Relaxed structures: Sc3IrO

In Sc3IrO, every Sc atom was replaced by Al, Y, In or Lu. Each began in the structure of Sc3IrO, and the atoms and the lattice relaxed within its symmetry.

Sc3IrO (R-3c), relaxed in r2SCAN (VASP):
{"group": "R-3c", "cell": {"a": 6.135, "c": 14.904}, "sites": [["Ir", "6a", 0, 0, 0.25], ["O", "6b", 0, 0, 0], ["Sc", "18e", 0, 0.4213, 0.25]]}

Sc3IrO (R-3c), relaxed in PBEsol (VASP):
{"group": "R-3c", "cell": {"a": 6.085, "c": 14.72}, "sites": [["Ir", "6a", 0, 0, 0.25], ["O", "6b", 0, 0, 0], ["Sc", "18e", 0, 0.4237, 0.25]]}

Al3IrO (R-3c), unstable to distortion according to a learned potential, relaxed in PBEsol (VASP):
{"group": "R-3c", "cell": {"a": 5.941, "c": 12.561}, "sites": [["Al", "18e", 0, 0.4154, 0.25], ["Ir", "6a", 0, 0, 0.25], ["O", "6b", 0, 0, 0]]}

Y3IrO (R-3c), unstable to distortion according to a learned potential, relaxed in PBEsol (VASP):
{"group": "R-3c", "cell": {"a": 6.549, "c": 15.765}, "sites": [["Ir", "6a", 0, 0, 0.25], ["O", "6b", 0, 0, 0], ["Y", "18e", 0, 0.4109, 0.25]]}

In3IrO (R-3c), unstable to distortion according to a learned potential, relaxed in PBEsol (VASP):
{"group": "R-3c", "cell": {"a": 6.836, "c": 12.899}, "sites": [["In", "18e", 0, 0.3872, 0.25], ["Ir", "6a", 0, 0, 0.25], ["O", "6b", 0, 0, 0]]}

Lu3IrO (R-3c), relaxed in PBEsol (VASP):
{"group": "R-3c", "cell": {"a": 6.423, "c": 15.291}, "sites": [["Ir", "6a", 0, 0, 0.25], ["Lu", "18e", 0, 0.4149, 0.25], ["O", "6b", 0, 0, 0]]}

Lu3IrO (R-3c), held on the lattice of Sc3IrO, relaxed in r2SCAN (VASP):
{"group": "R-3c", "cell": {"a": 6.134, "c": 14.904}, "sites": [["Ir", "6a", 0, 0, 0.25], ["Lu", "18e", 0, 0.4228, 0.25], ["O", "6b", 0, 0, 0]]}

Lu3IrO (R-3c), held on the lattice of Sc3IrO, relaxed in PBEsol (VASP):
{"group": "R-3c", "cell": {"a": 6.085, "c": 14.72}, "sites": [["Ir", "6a", 0, 0, 0.25], ["Lu", "18e", 0, 0.4242, 0.25], ["O", "6b", 0, 0, 0]]}
